Relaxed surfaces of Ag2NiFeSe4 (I-4)

Miller indices refer to the conventional cell with roughly a = 5.8 Å, c = 11.1 Å. A slab's termination, or an adsorbate's site, needn't be the most stable one. Unless it was free, the lattice is the bulk crystal's, which may come from another functional.

A (001) slab (8 Ag, 4 Fe, 4 Ni and 16 Se atoms, net moment 8.9 μB), relaxed in RPBE with the first 12 atoms held:
32
Lattice="5.9779 0 0 0 11.9558 0 0 0 25.3791" pbc="T T F"
Se 4.49 1.779 11.325
Se 1.488 4.199 11.325
Se 4.49 7.757 11.325
Se 1.488 10.177 11.325
Ag 2.989 0 12.69
Ni 0 2.989 12.69
Ag 2.989 5.978 12.69
Ni 0 8.967 12.69
Se 1.21 1.501 14.054
Se 4.768 4.477 14.054
Se 1.21 7.479 14.054
Se 4.768 10.455 14.054
Se 1.89 1.443 8.43
Se 3.948 10.366 8.388
Se 3.85 4.812 8.623
Se 2.167 7.143 8.723
Ag 5.876 3.053 9.176
Ni 2.517 11.55 9.701
Ag 5.726 11.869 9.665
Ag 5.969 6.051 9.779
Fe 2.981 3.02 9.887
Fe 2.983 8.92 9.925
Ni 2.748 0.352 15.54
Fe 5.943 6.024 15.463
Ag 3.007 8.938 15.548
Fe 0.006 11.937 15.475
Ag 2.934 3.153 15.749
Ag 5.956 3.205 16.352
Se 4.171 6.846 16.678
Se 1.542 10.824 16.801
Se 1.714 5.23 16.855
Se 4.455 1.095 16.956

A (001) slab (8 Ag, 4 Fe, 4 Ni and 16 Se atoms, net moment 8.9 μB), relaxed in RPBE with the first 18 atoms held:
32
Lattice="5.9779 0 0 0 11.9558 0 0 0 25.3791" pbc="T T F"
Se 3.948 10.366 7.138
Se 1.89 1.443 7.18
Se 3.85 4.812 7.373
Se 2.167 7.143 7.473
Ag 5.876 3.053 7.926
Ag 5.726 11.869 8.415
Ag 5.969 6.051 8.529
Ni 2.517 11.55 8.451
Fe 2.981 3.02 8.637
Fe 2.983 8.92 8.675
Se 4.49 1.779 10.075
Se 1.488 4.199 10.075
Se 4.49 7.757 10.075
Se 1.488 10.177 10.075
Ag 2.989 0 11.44
Ni 0 2.989 11.44
Ag 2.989 5.978 11.44
Ni 0 8.967 11.44
Se 1.295 1.536 12.831
Se 4.751 4.424 12.787
Se 1.131 7.495 12.833
Se 4.776 10.472 12.947
Fe 5.92 5.966 14.21
Fe 0.054 0.054 14.294
Ni 3.254 11.8 14.297
Ag 2.958 8.855 14.373
Ag 2.988 3.011 14.483
Ag 0.033 3.113 15.012
Se 4.126 6.747 15.437
Se 1.727 5.166 15.553
Se 1.598 10.827 15.571
Se 4.505 1.084 15.819

A (001) slab (8 Ag, 4 Fe, 4 Ni and 16 Se atoms, net moment 9 μB), relaxed in RPBE with the first 18 atoms held:
32
Lattice="5.9779 0 0 0 11.9558 0 0 0 25.3791" pbc="T T F"
Se 4.455 1.095 7.173
Se 1.714 5.23 7.274
Se 1.542 10.824 7.328
Se 4.171 6.846 7.451
Ag 5.956 3.205 7.777
Ag 2.934 3.153 8.38
Ni 2.748 0.352 8.589
Ag 3.007 8.938 8.581
Fe 5.943 6.024 8.666
Fe 0.006 11.937 8.655
Se 1.21 1.501 10.075
Se 4.768 4.477 10.075
Se 1.21 7.479 10.075
Se 4.768 10.455 10.075
Ag 2.989 0 11.44
Ni 0 2.989 11.44
Ag 2.989 5.978 11.44
Ni 0 8.967 11.44
Se 4.487 1.788 12.818
Se 1.461 4.215 12.773
Se 4.547 7.748 12.804
Se 1.472 10.133 12.933
Fe 2.968 3.045 14.226
Fe 3.048 8.909 14.239
Ag 0.024 6.051 14.366
Ni 2.573 11.556 14.458
Ag 5.765 11.903 14.506
Ag 5.881 3.055 14.927
Se 2.223 7.112 15.423
Se 3.843 4.838 15.493
Se 1.906 1.459 15.702
Se 4.007 10.37 15.769

A (001) slab with H added as an adsorbate (16 Ag, 8 Fe, 1 H, 8 Ni and 32 Se atoms, net moment 18.6 μB), relaxed in RPBE with the first 36 atoms held:
65
Lattice="11.9558 0 0 0 11.9558 0 0 0 25.3791" pbc="T T F"
Se 4.455 1.095 7.173
Se 10.433 1.095 7.173
Se 1.714 5.23 7.274
Se 7.692 5.23 7.274
Se 1.542 10.824 7.328
Se 7.52 10.824 7.328
Se 4.171 6.846 7.451
Se 10.149 6.846 7.451
Ag 5.956 3.205 7.777
Ag 11.934 3.205 7.777
Ag 2.934 3.153 8.38
Ag 8.912 3.153 8.38
Ni 2.748 0.352 8.589
Ni 8.726 0.352 8.589
Ag 3.007 8.938 8.581
Ag 8.985 8.938 8.581
Fe 5.943 6.024 8.666
Fe 11.921 6.024 8.666
Fe 0.006 11.937 8.655
Fe 5.984 11.937 8.655
Se 1.21 1.501 10.075
Se 7.188 1.501 10.075
Se 4.768 4.477 10.075
Se 10.746 4.477 10.075
Se 1.21 7.479 10.075
Se 7.188 7.479 10.075
Se 4.768 10.455 10.075
Se 10.746 10.455 10.075
Ag 2.989 0 11.44
Ag 8.967 0 11.44
Ni 0 2.989 11.44
Ni 5.978 2.989 11.44
Ag 2.989 5.978 11.44
Ag 8.967 5.978 11.44
Ni 0 8.967 11.44
Ni 5.978 8.967 11.44
Se 4.493 1.7 12.839
Se 10.436 1.807 12.78
Se 1.521 4.174 12.819
Se 7.355 4.246 12.85
Se 10.546 7.732 12.782
Se 4.42 7.823 12.78
Se 1.44 10.231 12.905
Se 7.496 10.151 12.91
Ag 6.75 6.915 13.605
Fe 8.943 3.063 14.213
Fe 9.071 8.895 14.238
Fe 2.879 2.792 14.274
Fe 2.971 9.026 14.265
Ni 2.746 11.794 14.288
Ag 0.048 6.056 14.381
Ag 11.683 11.869 14.421
Ni 8.646 11.52 14.459
Ag 5.888 11.892 14.497
Ag 11.853 3.078 14.876
Ag 6.022 2.979 15.057
Se 9.847 4.792 15.534
Se 1.839 7.573 15.54
Se 8.373 7.159 15.587
Se 1.718 1.325 15.747
Se 8.017 1.413 15.718
Se 4.007 10.493 15.719
Se 10.032 10.318 15.792
Se 3.991 4.38 15.865
H 3.745 3.545 17.067

A (001) slab (16 Ag, 8 Fe, 8 Ni and 32 Se atoms, net moment 18 μB), relaxed in RPBE with the first 36 atoms held:
64
Lattice="11.9558 0 0 0 11.9558 0 0 0 25.3791" pbc="T T F"
Se 4.455 1.095 7.173
Se 10.433 1.095 7.173
Se 1.714 5.23 7.274
Se 7.692 5.23 7.274
Se 1.542 10.824 7.328
Se 7.52 10.824 7.328
Se 4.171 6.846 7.451
Se 10.149 6.846 7.451
Ag 5.956 3.205 7.777
Ag 11.934 3.205 7.777
Ag 2.934 3.153 8.38
Ag 8.912 3.153 8.38
Ni 2.748 0.352 8.589
Ni 8.726 0.352 8.589
Ag 3.007 8.938 8.581
Ag 8.985 8.938 8.581
Fe 5.943 6.024 8.666
Fe 11.921 6.024 8.666
Fe 0.006 11.937 8.655
Fe 5.984 11.937 8.655
Se 1.21 1.501 10.075
Se 7.188 1.501 10.075
Se 4.768 4.477 10.075
Se 10.746 4.477 10.075
Se 1.21 7.479 10.075
Se 7.188 7.479 10.075
Se 4.768 10.455 10.075
Se 10.746 10.455 10.075
Ag 2.989 0 11.44
Ag 8.967 0 11.44
Ni 0 2.989 11.44
Ni 5.978 2.989 11.44
Ag 2.989 5.978 11.44
Ag 8.967 5.978 11.44
Ni 0 8.967 11.44
Ni 5.978 8.967 11.44
Se 4.486 1.787 12.816
Se 10.465 1.787 12.818
Se 1.461 4.216 12.772
Se 7.439 4.216 12.773
Se 4.546 7.748 12.802
Se 10.526 7.746 12.805
Se 1.473 10.135 12.931
Se 7.452 10.133 12.931
Fe 2.968 3.045 14.224
Fe 8.943 3.042 14.226
Fe 3.049 8.91 14.238
Fe 9.027 8.909 14.24
Ag 0.021 6.047 14.369
Ag 6.004 6.054 14.366
Ni 2.575 11.554 14.46
Ni 8.556 11.559 14.453
Ag 5.766 11.9 14.5
Ag 11.744 11.9 14.503
Ag 5.881 3.052 14.926
Ag 11.858 3.053 14.935
Se 2.222 7.114 15.422
Se 8.201 7.116 15.428
Se 3.845 4.839 15.492
Se 9.821 4.832 15.498
Se 1.909 1.459 15.7
Se 7.882 1.456 15.701
Se 4.01 10.367 15.771
Se 9.985 10.372 15.77

A (001) slab with CO added as an adsorbate (16 Ag, 1 C, 8 Fe, 8 Ni, 1 O and 32 Se atoms, net moment 16.6 μB), relaxed in RPBE with the first 36 atoms held:
66
Lattice="11.9558 0 0 0 11.9558 0 0 0 25.3791" pbc="T T F"
Se 4.455 1.095 7.173
Se 10.433 1.095 7.173
Se 1.714 5.23 7.274
Se 7.692 5.23 7.274
Se 1.542 10.824 7.328
Se 7.52 10.824 7.328
Se 4.171 6.846 7.451
Se 10.149 6.846 7.451
Ag 5.956 3.205 7.777
Ag 11.934 3.205 7.777
Ag 2.934 3.153 8.38
Ag 8.912 3.153 8.38
Ni 2.748 0.352 8.589
Ni 8.726 0.352 8.589
Ag 3.007 8.938 8.581
Ag 8.985 8.938 8.581
Fe 5.943 6.024 8.666
Fe 11.921 6.024 8.666
Fe 0.006 11.937 8.655
Fe 5.984 11.937 8.655
Se 1.21 1.501 10.075
Se 7.188 1.501 10.075
Se 4.768 4.477 10.075
Se 10.746 4.477 10.075
Se 1.21 7.479 10.075
Se 7.188 7.479 10.075
Se 4.768 10.455 10.075
Se 10.746 10.455 10.075
Ag 2.989 0 11.44
Ag 8.967 0 11.44
Ni 0 2.989 11.44
Ni 5.978 2.989 11.44
Ag 2.989 5.978 11.44
Ag 8.967 5.978 11.44
Ni 0 8.967 11.44
Ni 5.978 8.967 11.44
Se 10.479 1.822 12.767
Se 4.358 1.903 12.81
Se 1.586 4.102 12.832
Se 7.404 4.241 12.834
Se 4.531 7.719 12.759
Se 10.506 7.748 12.788
Se 1.467 10.097 12.878
Se 7.534 10.092 12.904
Ag 6.806 1.456 13.634
Ag 5.047 11.1 13.554
Ag 11.868 5.844 14.084
Fe 9.019 3.106 14.211
Fe 3.054 8.892 14.159
Fe 9.019 8.831 14.282
Ag 5.98 6.068 14.357
Ag 11.578 11.854 14.421
Ni 8.632 11.456 14.515
Fe 3.034 3.068 14.607
Ni 2.348 11.373 14.61
Ag 11.823 3.045 14.933
Se 2.057 7.024 15.274
Se 9.779 4.879 15.524
Se 8.17 7.059 15.488
Se 3.641 5.214 15.553
Se 1.701 1.335 15.702
Se 8.313 1.431 15.734
Se 9.997 10.227 15.838
Se 3.915 10.254 15.816
C 4.188 2.54 15.861
O 4.925 2.21 16.697

A (001) slab with CO added as an adsorbate (16 Ag, 1 C, 8 Fe, 8 Ni, 1 O and 32 Se atoms, net moment 17.1 μB), relaxed in RPBE with the first 36 atoms held:
66
Lattice="11.9558 0 0 0 11.9558 0 0 0 25.3791" pbc="T T F"
Se 4.455 1.095 7.173
Se 10.433 1.095 7.173
Se 1.714 5.23 7.274
Se 7.692 5.23 7.274
Se 1.542 10.824 7.328
Se 7.52 10.824 7.328
Se 4.171 6.846 7.451
Se 10.149 6.846 7.451
Ag 5.956 3.205 7.777
Ag 11.934 3.205 7.777
Ag 2.934 3.153 8.38
Ag 8.912 3.153 8.38
Ni 2.748 0.352 8.589
Ni 8.726 0.352 8.589
Ag 3.007 8.938 8.581
Ag 8.985 8.938 8.581
Fe 5.943 6.024 8.666
Fe 11.921 6.024 8.666
Fe 0.006 11.937 8.655
Fe 5.984 11.937 8.655
Se 1.21 1.501 10.075
Se 7.188 1.501 10.075
Se 4.768 4.477 10.075
Se 10.746 4.477 10.075
Se 1.21 7.479 10.075
Se 7.188 7.479 10.075
Se 4.768 10.455 10.075
Se 10.746 10.455 10.075
Ag 2.989 0 11.44
Ag 8.967 0 11.44
Ni 0 2.989 11.44
Ni 5.978 2.989 11.44
Ag 2.989 5.978 11.44
Ag 8.967 5.978 11.44
Ni 0 8.967 11.44
Ni 5.978 8.967 11.44
Se 10.347 1.929 12.699
Se 4.387 1.874 12.803
Se 7.376 4.265 12.835
Se 4.585 7.676 12.778
Se 10.51 7.734 12.813
Se 1.654 9.977 12.788
Se 1.584 4.09 12.881
Se 7.561 10.069 12.874
Ag 0.798 1.21 13.372
Ag 6.834 1.491 13.634
Ag 5.141 11.106 13.718
Ag 11.877 5.762 14.107
Fe 9.006 3.174 14.211
Fe 3.134 8.79 14.236
Fe 9.011 8.819 14.333
Ag 5.915 5.966 14.419
Ag 11.565 10.425 14.36
Fe 3.065 2.994 14.632
Ni 8.414 11.393 14.626
Ni 2.329 11.285 14.65
Se 2.053 6.95 15.315
Se 9.737 4.969 15.501
Se 8.181 6.962 15.487
Se 3.62 5.129 15.638
Se 1.773 1.274 15.731
Se 8.382 1.466 15.713
C 4.245 2.467 15.861
Se 3.907 10.216 15.893
Se 9.692 10.202 16.078
O 4.993 2.147 16.691
